Relaxed point defects in NdTeKSe (R3m)

Each is one defect in a periodic cell, named by the atoms that it adds and removes. Nearby atoms may have rearranged, and its site needn't be the most stable one. Unless it was free, the lattice is the bulk crystal's, which may come from another functional.

One Se vacancy (K16Nd16Se15Te16, net moment 1.1 μB), relaxed in r2SCAN+rVV10:
63
Lattice="8.8857 -5.1302 -7.8551 0 10.2604 -7.8551 17.7715 10.2604 -7.8551" pbc="T T T"
K 24.442 14.112 -19.872
Te 13.282 7.668 -17.607
Te 22.261 7.668 -17.607
Te 17.771 15.445 -17.607
Te 17.771 7.722 -17.529
Te 15.573 11.529 -17.529
Te 19.969 11.529 -17.529
Nd 15.409 8.897 -15.807
Nd 20.134 8.897 -15.807
Nd 17.771 12.988 -15.807
Nd 8.886 5.13 -15.705
Nd 17.771 5.125 -15.703
Nd 13.324 12.828 -15.703
Se 11.103 6.411 -14.164
Se 15.54 6.434 -14.165
Se 20.003 6.434 -14.165
Se 24.44 6.411 -14.164
Se 13.342 10.241 -14.165
Se 22.201 10.241 -14.165
Se 15.574 14.106 -14.165
Se 19.969 14.106 -14.165
Se 17.771 17.96 -14.164
K 15.539 3.843 -12.028
K 20.004 3.843 -12.028
K 11.101 3.851 -12.017
K 8.886 7.688 -12.017
K 13.311 7.685 -12.023
K 17.771 7.691 -12.043
K 22.232 7.685 -12.023
K 11.098 11.536 -12.028
K 15.546 11.545 -12.043
K 19.997 11.545 -12.043
K 13.33 15.402 -12.028
K 17.771 15.411 -12.023
Te 8.886 -2.573 -9.733
Te 6.661 1.28 -9.703
Te 11.11 1.28 -9.703
Te 4.439 5.129 -9.703
Te 8.886 5.13 -9.706
Te 13.333 5.129 -9.703
Te 2.215 8.982 -9.733
Te 6.663 8.982 -9.703
Te 11.108 8.982 -9.703
Te 15.557 8.982 -9.733
Nd 6.694 -1.281 -7.845
Nd 11.077 -1.281 -7.845
Nd 4.447 2.568 -7.848
Nd 8.886 2.571 -7.85
Nd 2.238 6.438 -7.845
Nd 6.669 6.41 -7.85
Nd 11.102 6.41 -7.85
Nd 15.534 6.438 -7.845
Nd 4.429 10.234 -7.845
Nd 13.342 10.234 -7.845
Se 8.886 -0.002 -6.292
Se 6.661 3.846 -6.296
Se 11.111 3.846 -6.296
Se 4.441 7.696 -6.292
Se 8.886 7.699 -6.296
Se 13.33 7.696 -6.292
K 6.674 1.275 -4.173
K 4.441 5.142 -4.173
K 8.886 5.13 -4.171
